Relaxed structures from a DFT study of NHNH adsorbed on Ru(10-15)

They can include metastable forms and reference structures, such as a clean host or a free molecule. Learned potentials proposed many of the starting structures, and made any amorphous part.

A slab (H2N2Ru80), relaxed in rev-vdW-DF2 with the first 40 atoms held:
84
Lattice="12.5651 0 0 -1.1695 10.7792 0 0 0 22.5" pbc="T T F"
Ru 6.883 0.747 6
Ru 6.591 3.442 6
Ru 6.299 6.136 6
Ru 6.006 8.831 6
Ru 0.308 0.034 6.134
Ru 0.016 2.728 6.134
Ru -0.276 5.423 6.134
Ru -0.569 8.118 6.134
Ru 4.544 1.856 6.804
Ru 4.252 4.551 6.804
Ru 3.96 7.246 6.804
Ru 3.667 9.941 6.804
Ru 10.535 1.143 6.937
Ru 10.242 3.838 6.937
Ru 9.95 6.533 6.937
Ru 9.657 9.227 6.937
Ru 2.498 0.271 7.607
Ru 2.205 2.966 7.607
Ru 1.913 5.661 7.607
Ru 1.621 8.355 7.607
Ru 8.196 2.252 7.741
Ru 7.903 4.947 7.741
Ru 7.611 7.642 7.741
Ru 7.318 10.337 7.741
Ru 0.159 1.381 8.411
Ru -0.134 4.075 8.411
Ru -0.426 6.77 8.411
Ru -0.718 9.465 8.411
Ru 6.149 0.667 8.544
Ru 5.857 3.362 8.544
Ru 5.564 6.057 8.544
Ru 5.272 8.752 8.544
Ru 10.385 2.49 9.214
Ru 10.092 5.185 9.214
Ru 9.8 7.88 9.214
Ru 9.508 10.574 9.214
Ru 3.81 1.777 9.348
Ru 3.518 4.471 9.348
Ru 3.225 7.166 9.348
Ru 2.933 9.861 9.348
Ru 8.348 0.908 10.007
Ru 8.06 3.602 10.01
Ru 7.763 6.293 10.006
Ru 7.469 8.99 10.004
Ru 1.766 0.193 10.118
Ru 1.475 2.883 10.115
Ru 1.182 5.583 10.114
Ru 0.89 8.273 10.118
Ru 6.004 2.015 10.793
Ru 5.71 4.711 10.795
Ru 5.419 7.405 10.795
Ru 5.124 10.099 10.795
Ru 11.974 1.304 10.932
Ru 11.675 3.993 10.933
Ru 11.39 6.684 10.932
Ru 11.096 9.384 10.94
Ru 3.929 0.425 11.647
Ru 3.634 3.121 11.645
Ru 3.341 5.815 11.646
Ru 3.052 8.511 11.646
Ru 9.633 2.403 11.741
Ru 9.34 5.109 11.742
Ru 9.051 7.796 11.723
Ru 8.758 10.495 11.722
Ru 1.585 1.541 12.33
Ru 1.291 4.229 12.32
Ru 1.002 6.916 12.33
Ru 0.724 9.621 12.325
Ru 7.553 0.821 12.469
Ru 7.256 3.515 12.471
Ru 6.967 6.211 12.47
Ru 6.673 8.905 12.469
Ru 11.892 2.679 13.085
Ru 11.605 5.323 13.085
Ru 11.308 8.059 13.129
Ru 11.018 10.723 13.129
Ru 5.322 1.941 13.228
Ru 5.031 4.636 13.231
Ru 4.74 7.33 13.228
Ru 4.45 10.027 13.23
N 10.735 8.675 14.92
N 10.592 9.998 14.921
H 10.216 8.175 15.653
H 9.98 10.375 15.656

A slab (H2N2Ru80), relaxed in rev-vdW-DF2 with the first 40 atoms held:
84
Lattice="12.5651 0 0 -1.1695 10.7792 0 0 0 22.5" pbc="T T F"
Ru 6.883 0.747 6
Ru 6.591 3.442 6
Ru 6.299 6.136 6
Ru 6.006 8.831 6
Ru 0.308 0.034 6.134
Ru 0.016 2.728 6.134
Ru -0.276 5.423 6.134
Ru -0.569 8.118 6.134
Ru 4.544 1.856 6.804
Ru 4.252 4.551 6.804
Ru 3.96 7.246 6.804
Ru 3.667 9.941 6.804
Ru 10.535 1.143 6.937
Ru 10.242 3.838 6.937
Ru 9.95 6.533 6.937
Ru 9.657 9.227 6.937
Ru 2.498 0.271 7.607
Ru 2.205 2.966 7.607
Ru 1.913 5.661 7.607
Ru 1.621 8.355 7.607
Ru 8.196 2.252 7.741
Ru 7.903 4.947 7.741
Ru 7.611 7.642 7.741
Ru 7.318 10.337 7.741
Ru 0.159 1.381 8.411
Ru -0.134 4.075 8.411
Ru -0.426 6.77 8.411
Ru -0.718 9.465 8.411
Ru 6.149 0.667 8.544
Ru 5.857 3.362 8.544
Ru 5.564 6.057 8.544
Ru 5.272 8.752 8.544
Ru 10.385 2.49 9.214
Ru 10.092 5.185 9.214
Ru 9.8 7.88 9.214
Ru 9.508 10.574 9.214
Ru 3.81 1.777 9.348
Ru 3.518 4.471 9.348
Ru 3.225 7.166 9.348
Ru 2.933 9.861 9.348
Ru 8.336 0.902 10.003
Ru 8.066 3.594 10.018
Ru 7.761 6.294 10.006
Ru 7.469 8.98 10.012
Ru 1.765 0.188 10.116
Ru 1.472 2.884 10.111
Ru 1.181 5.583 10.111
Ru 0.888 8.279 10.118
Ru 5.999 2.006 10.803
Ru 5.703 4.717 10.795
Ru 5.409 7.398 10.8
Ru 5.113 10.106 10.794
Ru 11.978 1.313 10.932
Ru 11.662 3.998 10.943
Ru 11.38 6.69 10.935
Ru 11.099 9.398 10.946
Ru 3.922 0.425 11.645
Ru 3.632 3.124 11.644
Ru 3.339 5.818 11.638
Ru 9.33 5.108 11.744
Ru 9.041 7.774 11.738
Ru 3.053 8.512 11.65
Ru 9.622 2.406 11.806
Ru 8.728 10.428 11.753
Ru 1.591 1.532 12.331
Ru 1.286 4.223 12.321
Ru 0.988 6.932 12.322
Ru 0.702 9.618 12.339
Ru 7.575 0.852 12.546
Ru 7.219 3.551 12.469
Ru 6.965 6.217 12.473
Ru 6.647 8.872 12.466
Ru 12.138 0.004 13.09
Ru 11.966 2.694 13.093
Ru 11.606 5.363 13.088
Ru 11.319 8.035 13.084
Ru 5.296 1.948 13.234
Ru 5.01 4.637 13.232
Ru 4.72 7.331 13.236
Ru 4.441 10.036 13.229
N 10.137 0.249 13.737
N 9.3 1.424 13.653
H 8.589 10.397 14.459
H 9.243 1.926 14.55

A slab (H2N2Ru80), relaxed in rev-vdW-DF2 with the first 40 atoms held:
84
Lattice="12.5651 0 0 -1.1695 10.7792 0 0 0 22.5" pbc="T T F"
Ru 6.883 0.747 6
Ru 6.591 3.442 6
Ru 6.299 6.136 6
Ru 6.006 8.831 6
Ru 0.308 0.034 6.134
Ru 0.016 2.728 6.134
Ru -0.276 5.423 6.134
Ru -0.569 8.118 6.134
Ru 4.544 1.856 6.804
Ru 4.252 4.551 6.804
Ru 3.96 7.246 6.804
Ru 3.667 9.941 6.804
Ru 10.535 1.143 6.937
Ru 10.242 3.838 6.937
Ru 9.95 6.533 6.937
Ru 9.657 9.227 6.937
Ru 2.498 0.271 7.607
Ru 2.205 2.966 7.607
Ru 1.913 5.661 7.607
Ru 1.621 8.355 7.607
Ru 8.196 2.252 7.741
Ru 7.903 4.947 7.741
Ru 7.611 7.642 7.741
Ru 7.318 10.337 7.741
Ru 0.159 1.381 8.411
Ru -0.134 4.075 8.411
Ru -0.426 6.77 8.411
Ru -0.718 9.465 8.411
Ru 6.149 0.667 8.544
Ru 5.857 3.362 8.544
Ru 5.564 6.057 8.544
Ru 5.272 8.752 8.544
Ru 10.385 2.49 9.214
Ru 10.092 5.185 9.214
Ru 9.8 7.88 9.214
Ru 9.508 10.574 9.214
Ru 3.81 1.777 9.348
Ru 3.518 4.471 9.348
Ru 3.225 7.166 9.348
Ru 2.933 9.861 9.348
Ru 8.345 0.905 10.007
Ru 8.057 3.601 10.009
Ru 7.768 6.296 10.011
Ru 7.47 8.994 10.002
Ru 1.77 0.191 10.12
Ru 1.477 2.881 10.118
Ru 1.187 5.577 10.11
Ru 0.892 8.284 10.12
Ru 6 2.015 10.795
Ru 5.713 4.709 10.793
Ru 5.417 7.404 10.795
Ru 5.122 10.1 10.797
Ru 11.96 1.323 10.909
Ru 11.669 3.997 10.935
Ru 11.376 6.688 10.941
Ru 11.091 9.375 10.932
Ru 3.63 3.116 11.646
Ru 3.347 5.806 11.64
Ru 3.056 8.509 11.649
Ru 3.923 0.419 11.651
Ru 9.629 2.403 11.737
Ru 9.336 5.103 11.745
Ru 9.031 7.798 11.743
Ru 8.751 10.497 11.729
Ru 1.568 1.545 12.32
Ru 1.27 4.223 12.323
Ru 1.031 6.874 12.296
Ru 0.702 9.619 12.373
Ru 7.548 0.823 12.47
Ru 7.255 3.513 12.471
Ru 6.966 6.209 12.47
Ru 6.673 8.901 12.47
Ru 11.884 2.659 13.077
Ru 11.609 5.344 13.079
Ru 11.351 8.006 13.146
Ru 10.926 10.76 13.11
Ru 5.318 1.937 13.229
Ru 5.03 4.633 13.228
Ru 4.737 7.329 13.228
Ru 4.45 10.025 13.232
N 0.167 9.023 14.328
N -1.031 9.634 14.678
H 0.668 8.565 15.1
H 11.248 9.487 15.653

A slab (H2N2Ru80), relaxed in rev-vdW-DF2 with the first 40 atoms held:
84
Lattice="12.5651 0 0 -1.1695 10.7792 0 0 0 22.5" pbc="T T F"
Ru 6.883 0.747 6
Ru 6.591 3.442 6
Ru 6.299 6.136 6
Ru 6.006 8.831 6
Ru 0.308 0.034 6.134
Ru 0.016 2.728 6.134
Ru -0.276 5.423 6.134
Ru -0.569 8.118 6.134
Ru 4.544 1.856 6.804
Ru 4.252 4.551 6.804
Ru 3.96 7.246 6.804
Ru 3.667 9.941 6.804
Ru 10.535 1.143 6.937
Ru 10.242 3.838 6.937
Ru 9.95 6.533 6.937
Ru 9.657 9.227 6.937
Ru 2.498 0.271 7.607
Ru 2.205 2.966 7.607
Ru 1.913 5.661 7.607
Ru 1.621 8.355 7.607
Ru 8.196 2.252 7.741
Ru 7.903 4.947 7.741
Ru 7.611 7.642 7.741
Ru 7.318 10.337 7.741
Ru 0.159 1.381 8.411
Ru -0.134 4.075 8.411
Ru -0.426 6.77 8.411
Ru -0.718 9.465 8.411
Ru 6.149 0.667 8.544
Ru 5.857 3.362 8.544
Ru 5.564 6.057 8.544
Ru 5.272 8.752 8.544
Ru 10.385 2.49 9.214
Ru 10.092 5.185 9.214
Ru 9.8 7.88 9.214
Ru 9.508 10.574 9.214
Ru 3.81 1.777 9.348
Ru 3.518 4.471 9.348
Ru 3.225 7.166 9.348
Ru 2.933 9.861 9.348
Ru 8.348 0.903 10.02
Ru 8.05 3.607 10.009
Ru 7.761 6.304 10.008
Ru 7.484 9.001 10.025
Ru 1.765 0.191 10.114
Ru 1.469 2.89 10.11
Ru 1.185 5.575 10.117
Ru 0.89 8.275 10.116
Ru 5.997 2.016 10.799
Ru 5.71 4.71 10.792
Ru 5.41 7.404 10.8
Ru 5.122 10.1 10.79
Ru 11.97 1.292 10.941
Ru 11.678 3.984 10.94
Ru 11.38 6.677 10.933
Ru 11.101 9.366 10.929
Ru 3.918 0.424 11.647
Ru 3.627 3.124 11.644
Ru 3.346 5.821 11.634
Ru 3.05 8.501 11.642
Ru 9.614 2.437 11.703
Ru 9.329 5.111 11.735
Ru 9.04 7.787 11.748
Ru 8.717 10.527 11.834
Ru 1.606 1.559 12.317
Ru 1.28 4.217 12.327
Ru 0.981 6.914 12.325
Ru 0.716 9.61 12.329
Ru 7.51 0.837 12.473
Ru 7.247 3.516 12.469
Ru 6.962 6.214 12.473
Ru 6.644 8.882 12.476
Ru 11.864 2.635 13.126
Ru 11.594 5.341 13.083
Ru 11.32 8.01 13.075
Ru 11.097 10.691 13.121
Ru 5.299 1.947 13.232
Ru 5.022 4.638 13.227
Ru 4.724 7.328 13.235
Ru 4.429 10.024 13.227
N 10.354 0.073 13.875
N 10.951 1.243 14.347
H 8.814 10.257 14.627
H 10.975 1.261 15.375

A slab (H2N2Ru80), relaxed in rev-vdW-DF2 with the first 40 atoms held:
84
Lattice="12.5651 0 0 -1.1695 10.7792 0 0 0 22.5" pbc="T T F"
Ru 6.883 0.747 6
Ru 6.591 3.442 6
Ru 6.299 6.136 6
Ru 6.006 8.831 6
Ru 0.308 0.034 6.134
Ru 0.016 2.728 6.134
Ru -0.276 5.423 6.134
Ru -0.569 8.118 6.134
Ru 4.544 1.856 6.804
Ru 4.252 4.551 6.804
Ru 3.96 7.246 6.804
Ru 3.667 9.941 6.804
Ru 10.535 1.143 6.937
Ru 10.242 3.838 6.937
Ru 9.95 6.533 6.937
Ru 9.657 9.227 6.937
Ru 2.498 0.271 7.607
Ru 2.205 2.966 7.607
Ru 1.913 5.661 7.607
Ru 1.621 8.355 7.607
Ru 8.196 2.252 7.741
Ru 7.903 4.947 7.741
Ru 7.611 7.642 7.741
Ru 7.318 10.337 7.741
Ru 0.159 1.381 8.411
Ru -0.134 4.075 8.411
Ru -0.426 6.77 8.411
Ru -0.718 9.465 8.411
Ru 6.149 0.667 8.544
Ru 5.857 3.362 8.544
Ru 5.564 6.057 8.544
Ru 5.272 8.752 8.544
Ru 10.385 2.49 9.214
Ru 10.092 5.185 9.214
Ru 9.8 7.88 9.214
Ru 9.508 10.574 9.214
Ru 3.81 1.777 9.348
Ru 3.518 4.471 9.348
Ru 3.225 7.166 9.348
Ru 2.933 9.861 9.348
Ru 8.347 0.906 10.009
Ru 8.05 3.599 10.012
Ru 7.763 6.297 10.012
Ru 7.472 8.992 10.01
Ru 1.766 0.189 10.111
Ru 1.471 2.886 10.113
Ru 1.179 5.582 10.112
Ru 0.891 8.276 10.113
Ru 5.997 2.006 10.8
Ru 5.696 4.718 10.809
Ru 5.417 7.402 10.79
Ru 5.129 10.104 10.791
Ru 11.971 1.297 10.933
Ru 11.676 3.993 10.934
Ru 11.384 6.69 10.933
Ru 11.093 9.384 10.934
Ru 3.927 0.43 11.644
Ru 3.622 3.11 11.603
Ru 3.336 5.812 11.64
Ru 9.622 2.408 11.745
Ru 9.326 5.098 11.744
Ru 9.044 7.798 11.742
Ru 3.056 8.505 11.66
Ru 8.753 10.494 11.741
Ru 1.577 1.533 12.32
Ru 1.283 4.226 12.319
Ru 0.989 6.923 12.326
Ru 0.703 9.613 12.326
Ru 7.552 0.827 12.475
Ru 7.29 3.524 12.455
Ru 6.991 6.233 12.467
Ru 6.677 8.906 12.467
Ru 11.884 2.651 13.079
Ru 11.592 5.346 13.079
Ru 11.302 8.044 13.079
Ru 11.013 10.739 13.078
Ru 4.753 7.339 13.225
Ru 4.45 10.034 13.225
Ru 5.318 1.853 13.289
Ru 4.965 4.671 13.289
N 4.828 3.173 14.767
H 3.874 3.163 15.148
N 5.52 4.288 15.227
H 6.526 4.058 15.262

A slab (H2N2Ru80), relaxed in rev-vdW-DF2 with the first 40 atoms held:
84
Lattice="12.5651 0 0 -1.1695 10.7792 0 0 0 22.5" pbc="T T F"
Ru 6.883 0.747 6
Ru 6.591 3.442 6
Ru 6.299 6.136 6
Ru 6.006 8.831 6
Ru 0.308 0.034 6.134
Ru 0.016 2.728 6.134
Ru -0.276 5.423 6.134
Ru -0.569 8.118 6.134
Ru 4.544 1.856 6.804
Ru 4.252 4.551 6.804
Ru 3.96 7.246 6.804
Ru 3.667 9.941 6.804
Ru 10.535 1.143 6.937
Ru 10.242 3.838 6.937
Ru 9.95 6.533 6.937
Ru 9.657 9.227 6.937
Ru 2.498 0.271 7.607
Ru 2.205 2.966 7.607
Ru 1.913 5.661 7.607
Ru 1.621 8.355 7.607
Ru 8.196 2.252 7.741
Ru 7.903 4.947 7.741
Ru 7.611 7.642 7.741
Ru 7.318 10.337 7.741
Ru 0.159 1.381 8.411
Ru -0.134 4.075 8.411
Ru -0.426 6.77 8.411
Ru -0.718 9.465 8.411
Ru 6.149 0.667 8.544
Ru 5.857 3.362 8.544
Ru 5.564 6.057 8.544
Ru 5.272 8.752 8.544
Ru 10.385 2.49 9.214
Ru 10.092 5.185 9.214
Ru 9.8 7.88 9.214
Ru 9.508 10.574 9.214
Ru 3.81 1.777 9.348
Ru 3.518 4.471 9.348
Ru 3.225 7.166 9.348
Ru 2.933 9.861 9.348
Ru 8.346 0.906 10.016
Ru 8.067 3.599 10.025
Ru 7.763 6.296 10.009
Ru 7.482 8.995 10.024
Ru 1.763 0.189 10.115
Ru 1.471 2.887 10.115
Ru 1.181 5.579 10.113
Ru 0.889 8.277 10.114
Ru 5.995 2.018 10.793
Ru 5.707 4.708 10.795
Ru 5.409 7.404 10.8
Ru 5.12 10.098 10.792
Ru 11.976 1.299 10.918
Ru 11.684 3.997 10.944
Ru 11.379 6.688 10.936
Ru 11.098 9.382 10.944
Ru 3.913 0.426 11.644
Ru 3.624 3.124 11.644
Ru 3.347 5.823 11.63
Ru 3.05 8.499 11.634
Ru 9.331 5.116 11.745
Ru 9.042 7.785 11.744
Ru 9.594 2.407 11.827
Ru 8.717 10.488 11.828
Ru 1.596 1.535 12.331
Ru 1.309 4.248 12.333
Ru 0.987 6.923 12.324
Ru 0.726 9.605 12.333
Ru 7.485 0.814 12.467
Ru 7.228 3.529 12.476
Ru 6.958 6.209 12.473
Ru 6.645 8.886 12.476
Ru 11.916 2.645 13.074
Ru 11.615 5.369 13.088
Ru 11.327 8.026 13.088
Ru 11.037 10.752 13.074
Ru 5.29 1.944 13.229
Ru 5.01 4.637 13.229
Ru 4.724 7.325 13.236
Ru 4.413 10.017 13.227
N 10.306 0.401 13.787
N 10.153 1.82 13.786
H 9.629 2.153 14.606
H 8.696 10.742 14.606
